Relaxed structures: Pm-3m RuAl(110) on Pnma CaTiO3(100)

3 cells of RuAl(110) on 1 of CaTiO3(100), with [1-11] along [001]; the film is strained by +4.4% and +3.9% in the plane and −2.9% along its normal. The learned potential PET-MAD placed the film on the substrate, for up to three pairs of terminations. DFT then relaxed up to 6 Å on each side of the interface, with the rest of the substrate held and the rest of the film rigid, and the same atoms of each slab alone.

The interface (18 Al, 14 Ca, 42 O, 18 Ru and 14 Ti atoms), relaxed in r2SCAN+rVV10:
106
Lattice="5.3625 0 0 0 7.62 0 0 0 43.2" pbc="T T F"
O 3.659 0.098 6.693
O 3.659 3.716 6.689
O 0.365 1.906 7.345
Ca 2.693 5.717 7.449
Ti 5.133 0.077 7.642
Ti 5.133 3.736 7.64
O 5.293 5.716 7.57
Ca 2.589 1.908 7.765
O 1.648 4.031 8.711
O 1.648 7.401 8.711
O 4.328 0.264 9.264
O 4.329 3.547 9.264
Ca 0.031 5.715 10.097
O 2.291 1.906 10.239
Ti 2.605 3.816 10.301
Ti 2.604 7.617 10.301
O 3.076 5.715 10.397
Ca 5.276 1.905 10.624
O 1.119 4.124 11.467
O 1.119 7.306 11.468
O 3.803 0.304 11.912
O 3.803 3.506 11.912
Ca 2.637 5.715 12.83
O 0.408 1.905 12.955
Ti 0 0 13.054
Ti 0 3.81 13.054
O 4.954 5.715 13.153
Ca 2.725 1.905 13.279
O 1.559 4.114 14.197
O 1.559 7.316 14.197
O 4.24 0.304 14.634
O 4.24 3.506 14.634
Ca 0.044 5.715 15.552
O 2.273 1.905 15.677
Ti 2.681 0 15.777
Ti 2.681 3.81 15.777
O 3.089 5.715 15.876
Ca 5.319 1.905 16.001
O 1.122 4.114 16.919
O 1.122 7.316 16.919
O 3.803 0.304 17.356
O 3.803 3.506 17.356
Ca 2.637 5.715 18.274
O 0.408 1.905 18.399
Ti 0 0 18.498
Ti 0 3.81 18.498
O 4.954 5.715 18.598
Ca 2.725 1.905 18.723
O 1.58 7.348 19.619
O 1.571 4.089 19.655
O 4.262 0.306 20.051
O 4.265 3.5 20.082
Ca 0.057 5.722 21.006
O 2.348 1.917 21.222
Ti 2.701 3.858 21.211
O 3.13 5.714 21.212
Ti 2.651 7.579 21.202
Ca 5.344 1.862 21.346
O 1.196 7.272 22.327
O 1.223 4.197 22.419
O 3.827 0.156 22.814
O 3.84 3.666 22.865
O 0.329 1.911 23.594
Ca 2.622 5.77 23.642
Ca 2.571 1.879 23.692
Ti 0.034 3.777 23.973
Ti 5.23 0.097 24.102
O 5.036 5.733 24.286
O 1.72 0.008 25.041
O 1.892 3.798 25.093
Al 4.707 5.754 26.242
Ru 3.803 0.534 26.256
Al 3.013 3.168 26.442
Ru 0.212 3.345 26.438
Al 0.996 0.761 26.542
Ru 2.03 5.752 26.488
Al 4.66 1.897 28.42
Ru 2.015 1.951 28.423
Ru 3.806 4.48 28.372
Ru 0.224 6.998 28.4
Al 1.151 4.512 28.505
Al 2.914 7.02 28.471
Al 1.106 0.653 30.46
Ru 3.796 0.675 30.477
Ru 0.24 3.197 30.467
Al 2.94 3.234 30.463
Al 4.692 5.741 30.466
Ru 2.016 5.758 30.505
Ru 2.016 1.943 32.529
Al 4.697 1.943 32.51
Al 1.122 4.483 32.51
Ru 3.803 4.483 32.529
Ru 0.228 7.023 32.529
Al 2.909 7.023 32.51
Ru 3.805 0.674 34.533
Ru 0.23 3.214 34.533
Ru 2.017 5.754 34.533
Al 1.122 0.674 34.568
Al 2.91 3.214 34.568
Al 4.697 5.754 34.568
Al 4.698 1.946 36.536
Al 1.123 4.486 36.536
Al 2.91 7.026 36.536
Ru 2.019 1.946 36.553
Ru 3.806 4.486 36.553
Ru 0.231 7.026 36.553

The strained slab of Pm-3m RuAl(110) alone (18 Al and 18 Ru atoms), relaxed in r2SCAN+rVV10:
36
Lattice="5.3625 0 0 0 7.62 0 0 0 24" pbc="T T F"
Al 1.171 0.66 6.947
Ru 3.854 0.659 6.906
Ru 0.281 3.201 6.905
Al 2.962 3.2 6.946
Ru 2.069 5.741 6.906
Al 4.75 5.74 6.947
Al 4.749 1.93 8.914
Al 1.174 4.47 8.915
Al 2.961 7.01 8.915
Ru 2.068 1.929 8.958
Ru 3.856 4.47 8.959
Ru 0.28 7.01 8.959
Al 1.174 0.66 10.982
Ru 3.855 0.66 10.968
Ru 0.28 3.2 10.968
Al 2.96 3.2 10.982
Ru 2.067 5.74 10.968
Al 4.748 5.739 10.983
Ru 2.067 1.929 13.026
Al 4.748 1.929 13.007
Al 1.173 4.469 13.007
Ru 3.854 4.469 13.026
Ru 0.28 7.009 13.026
Al 2.961 7.009 13.007
Ru 3.856 0.66 15.029
Ru 0.281 3.2 15.029
Ru 2.068 5.74 15.029
Al 1.173 0.66 15.065
Al 2.961 3.2 15.065
Al 4.748 5.74 15.065
Ru 2.07 1.932 17.049
Al 4.749 1.932 17.032
Al 1.174 4.472 17.032
Ru 3.857 4.472 17.049
Ru 0.282 7.012 17.049
Al 2.961 7.012 17.032
